Relaxed structures: AlAs/GaAs on In0.25Al0.75As(001)

Each layer is strained to the substrate's lattice, and an alloy is one quasirandom cell.

A superlattice of the two layers (Al6As12Ga6), relaxed in r2SCAN:
24
Lattice="4.0807 0 0 0 4.0807 0 0 0 33.3015" pbc="T T T"
Al 0 0 0.704
As 2.04 0 2.092
Al 2.04 2.04 3.481
As 0 2.04 4.87
Al 0 0 6.259
As 2.04 0 7.648
Al 2.04 2.04 9.037
As 0 2.04 10.426
Al 0 0 11.815
As 2.04 0 13.204
Al 2.04 2.04 14.591
As 0 2.04 15.972
Ga 0 0 17.365
As 2.04 0 18.752
Ga 2.04 2.04 20.136
As 0 2.04 21.522
Ga 0 0 22.908
As 2.04 0 24.294
Ga 2.04 2.04 25.68
As 0 2.04 27.067
Ga 0 0 28.454
As 2.04 0 29.84
Ga 2.04 2.04 31.229
As 0 2.04 32.623
